Relaxed structures from a DFT study of the reaction C3H9OSi* + H* → C3H10OSi at a full inhibitor layer of methoxytrimethylsilane (bound by SiMe3(OMe) + H* → SiC3H9* + CH4O; 2.5 per nm²) on amorphous HfO2 with 6.7 OH per nm²

They can include metastable forms and reference structures, such as a clean host or a free molecule. Learned potentials proposed many of the starting structures, and made any amorphous part.

A slab (C9H38Hf28O63Si3), relaxed in r2SCAN+rVV10 with the first 49 atoms held:
141
Lattice="11.0452 0 0 -0.3012 10.8186 0 0 0 32.5" pbc="T T F"
H 3.936 6.808 6
O 4.147 7.473 6.655
H 0.503 1.544 7.021
H 2.618 3.776 7.005
O 1.034 0.885 7.479
O 1.971 3.436 7.627
H 6.892 8.544 7.691
O 1.544 9.102 7.869
O 9.528 8.735 8.066
Hf 3.057 7.979 8.209
H 4.377 10.627 8.22
O 2.018 6.307 8.3
O 4.565 9.685 8.312
O 6.901 8.257 8.61
Hf -0.088 9.996 8.559
O 10.165 4.413 8.75
Hf 2.333 1.742 8.914
O 4.261 1.958 8.916
Hf 1.026 4.792 8.981
H 6.879 6.044 8.958
O 9.872 0.572 9.287
O 6.962 5.309 9.578
O 7.571 2.533 9.751
Hf 8.725 8.243 9.782
O 1.72 0.124 9.932
Hf 5.617 9.168 10.042
O 1.548 3.061 10.13
Hf 8.717 4.309 10.109
O 3.958 7.954 10.117
Hf 5.618 2.347 10.356
O 9.403 6.454 10.389
O 10.53 9.066 10.431
O 5.564 0.263 10.567
Hf 8.797 1.012 10.78
O 7.66 9.826 10.836
O 0.983 5.385 10.872
O 5.046 4.194 10.951
O 6.887 7.56 10.973
O 9.74 2.813 11.216
Hf 6.206 5.764 11.69
O 1.466 8.172 11.661
Hf 0.733 10.249 11.7
Hf -0.152 6.857 11.828
Hf 0.517 3.438 11.92
O 7.726 4.499 11.956
O 4.279 2.079 12.061
O 6.846 1.814 12.203
Hf 3.387 7.977 12.179
O 5.192 9.052 12.168
O 9.965 0.184 12.262
O 4.173 6.123 12.346
O 0.997 1.493 12.35
Hf 5.182 0.306 12.645
O 10.282 5.044 12.592
O 2.785 10.194 12.571
Hf 4.038 3.955 12.808
O 9.401 8.105 12.805
Hf 7.376 8.682 12.758
O 2.068 4.013 13.151
O 6.74 6.884 13.475
O 6.718 10.459 13.487
Hf 7.48 3.151 13.581
O 5.803 4.317 13.6
O 0.44 9.911 13.731
O 0.387 6.877 13.915
Hf 10.778 1.07 13.99
O -0.064 3.161 14.198
O 2.994 8.102 14.245
O 8.85 1.749 14.316
O 4.505 0.003 14.558
Hf 10.234 5.157 14.577
O 3.853 2.789 14.831
O 8.288 4.701 14.842
Hf 10.139 8.611 14.754
Hf 2.251 10.079 14.755
O 6.471 1.876 14.911
O 7.917 8.752 14.883
H 5.731 4.905 14.951
O 1.546 1.235 15.078
Hf 1.862 3.344 15.104
Hf 7.888 0.158 15.16
O 3.2 5.224 15.152
Hf 7.46 6.661 15.395
Hf 1.893 6.822 15.376
O 9.604 10.532 15.386
O 9.495 6.84 15.614
O 0.75 5.036 15.818
Hf 4.837 1.459 15.92
O 5.83 5.345 15.872
O 0.982 8.642 15.867
O 3.384 0 16.687
O 6.67 0.259 16.851
Hf 4.164 4.866 16.926
H 10.399 3.012 17.25
O 2.533 3.443 17.165
O 2.911 6.612 17.215
O 6.909 7.377 17.155
H 0.121 1.41 17.27
H 2.743 0.164 17.384
O 5.11 2.963 17.414
H 6.33 6.868 17.734
H 5.985 3.077 17.799
C -0.048 2.32 17.852
H 2.946 7.139 18.016
H 8.355 8.898 17.999
H 9.205 10.463 18.044
Si 6.761 10.733 18.435
Si 1.545 3.087 18.458
C 8.409 9.868 18.498
H 5.228 8.833 18.574
H 10.394 2.045 18.723
H 0.662 5.366 18.734
O 4.882 5.53 18.669
H 7.836 2.259 18.833
C 5.375 9.739 19.165
H 4.443 10.31 19.153
H 2.229 0.819 19.273
C 7.217 1.533 19.371
C 1.181 4.657 19.383
H 3.509 2.012 19.537
H 8.689 9.693 19.542
C 2.428 1.855 19.56
H 6.24 1.98 19.566
H 2.1 5.132 19.732
H 7.04 7.45 19.881
H 7.62 5.805 20.094
H 3.7 7.9 20.233
H 5.582 9.453 20.199
H 7.692 1.366 20.342
H 0.554 4.465 20.258
Si 5.154 5.851 20.251
C 6.882 6.531 20.448
H 2.098 1.956 20.598
C 3.882 7.064 20.911
H 5.778 3.563 21.021
H 4.032 3.811 21.13
H 2.926 6.577 21.115
C 5.003 4.291 21.27
H 7.1 6.738 21.499
H 4.229 7.494 21.855
H 5.103 4.524 22.334

A slab (C6H28Hf28O62Si2), relaxed in r2SCAN+rVV10 with the first 49 atoms held:
126
Lattice="11.0452 0 0 -0.3012 10.8186 0 0 0 32.5" pbc="T T F"
H 3.936 6.808 6
O 4.147 7.473 6.655
H 0.503 1.544 7.021
H 2.618 3.776 7.005
O 1.034 0.885 7.479
O 1.971 3.436 7.627
H 6.892 8.544 7.691
O 1.544 9.102 7.869
O 9.528 8.735 8.066
Hf 3.057 7.979 8.209
H 4.377 10.627 8.22
O 2.018 6.307 8.3
O 4.565 9.685 8.312
O 6.901 8.257 8.61
Hf -0.088 9.996 8.559
O 10.165 4.413 8.75
Hf 2.333 1.742 8.914
O 4.261 1.958 8.916
Hf 1.026 4.792 8.981
H 6.879 6.044 8.958
O 9.872 0.572 9.287
O 6.962 5.309 9.578
O 7.571 2.533 9.751
Hf 8.725 8.243 9.782
O 1.72 0.124 9.932
Hf 5.617 9.168 10.042
O 1.548 3.061 10.13
Hf 8.717 4.309 10.109
O 3.958 7.954 10.117
Hf 5.618 2.347 10.356
O 9.403 6.454 10.389
O 10.53 9.066 10.431
O 5.564 0.263 10.567
Hf 8.797 1.012 10.78
O 7.66 9.826 10.836
O 0.983 5.385 10.872
O 5.046 4.194 10.951
O 6.887 7.56 10.973
O 9.74 2.813 11.216
Hf 6.206 5.764 11.69
O 1.466 8.172 11.661
Hf 0.733 10.249 11.7
Hf -0.152 6.857 11.828
Hf 0.517 3.438 11.92
O 7.726 4.499 11.956
O 4.279 2.079 12.061
O 6.846 1.814 12.203
Hf 3.387 7.977 12.179
O 5.192 9.052 12.168
O 9.952 0.15 12.27
O 0.972 1.469 12.342
O 4.177 6.118 12.33
O 10.306 5.045 12.608
O 2.794 10.178 12.566
Hf 5.159 0.311 12.653
Hf 7.391 8.706 12.743
Hf 4.031 3.996 12.803
O 9.415 8.089 12.809
O 2.08 3.829 13.113
O 6.754 6.893 13.468
O 6.699 10.458 13.49
Hf 7.503 3.131 13.595
O 5.811 4.294 13.6
O 0.465 9.904 13.744
O 0.415 6.891 13.927
Hf 10.79 1.046 13.989
O -0.085 3.156 14.235
O 8.873 1.722 14.26
O 3.047 8.1 14.257
O 4.464 0.125 14.548
Hf 10.238 5.183 14.59
O 8.305 4.698 14.799
Hf 10.177 8.594 14.761
Hf 2.291 10.092 14.764
H 5.887 4.859 14.869
O 3.193 5.143 14.866
O 7.945 8.778 14.851
O 6.545 1.873 15.004
Hf 7.912 0.159 15.138
O 1.567 1.226 15.078
O 3.915 2.861 15.088
Hf 1.819 3.308 15.104
Hf 7.413 6.709 15.367
Hf 1.984 6.796 15.399
O 9.631 10.525 15.409
O 9.458 6.852 15.638
O 0.794 5.085 15.788
O 5.929 5.289 15.832
O 1.033 8.59 15.882
Hf 4.962 1.399 16.129
Hf 4.229 4.465 16.527
O 3.144 10.729 16.713
O 6.704 0.068 16.864
O 6.404 7.59 16.859
H 6.457 8.547 16.943
O 2.362 3.538 17.148
O 3.326 6.385 17.114
H 4.001 7.053 17.313
O 5.047 2.884 17.439
H 2.548 10.777 17.467
H 9.15 1.795 17.606
H 7.684 2.719 17.995
H 10.387 3.986 18.006
H 0.896 1.09 18.068
H 8.998 9.639 18.054
C 8.319 1.889 18.317
Si 7.344 0.301 18.405
Si 1.673 3.381 18.646
H 0.236 5.393 18.572
C 0.072 4.328 18.743
H 7.692 8.744 18.842
C 8.197 9.711 18.797
C 1.361 1.559 18.941
H 2.299 1.04 19.162
H 8.763 2.148 19.281
H 5.306 1.27 19.396
H 4.996 10.317 19.527
C 5.923 0.391 19.6
H 10.665 4.208 19.732
H 3.065 5.114 19.737
H 0.697 1.398 19.795
H 3.843 3.524 19.833
H 8.676 9.89 19.764
C 2.886 4.047 19.897
H 6.28 0.464 20.63
H 2.504 3.929 20.914
